Relaxed structures: P4/mmm FePt(100) on P42/nmc HfO2(001)

4 cells of FePt(100) on 3 of HfO2(001), with [001] along [100]; the film is strained by −2.0% and −3.9% in the plane and +3.2% along its normal. The learned potential PET-MAD placed the film on the substrate, for up to three pairs of terminations. DFT then relaxed up to 6 Å on each side of the interface, with the rest of the substrate held and the rest of the film rigid, and the same atoms of each slab alone.

The strained slab of P4/mmm FePt(100) alone (20 Fe and 20 Pt atoms), relaxed in r2SCAN+rVV10:
40
Lattice="3.5642 0 0 0 10.6927 0 0 0 25.92" pbc="T T F"
Fe 0.001 2.274 6.854
Fe 0.001 4.948 6.854
Fe 0.001 7.621 6.854
Fe 0.001 10.294 6.854
Pt 1.783 0.938 8.028
Pt 1.783 3.611 8.028
Pt 1.783 6.284 8.028
Pt 1.783 8.957 8.028
Fe 0.001 2.274 9.43
Fe 0.001 4.948 9.43
Fe 0.001 7.621 9.43
Fe 0.001 10.294 9.43
Pt 1.783 0.938 10.863
Pt 1.783 3.611 10.863
Pt 1.783 6.284 10.863
Pt 1.783 8.957 10.863
Fe 0.001 2.274 12.256
Fe 0.001 4.948 12.256
Fe 0.001 7.621 12.256
Fe 0.001 10.294 12.256
Pt 1.783 0.938 13.664
Pt 1.783 3.611 13.664
Pt 1.783 6.284 13.664
Pt 1.783 8.957 13.664
Fe 0.001 2.274 15.072
Fe 0.001 4.948 15.072
Fe 0.001 7.621 15.072
Fe 0.001 10.294 15.072
Pt 1.783 0.938 16.479
Pt 1.783 3.611 16.479
Pt 1.783 6.284 16.479
Pt 1.783 8.957 16.479
Fe 0.001 2.274 17.887
Fe 0.001 4.948 17.887
Fe 0.001 7.621 17.887
Fe 0.001 10.294 17.887
Pt 1.783 0.938 19.295
Pt 1.783 3.611 19.295
Pt 1.783 6.284 19.295
Pt 1.783 8.957 19.295
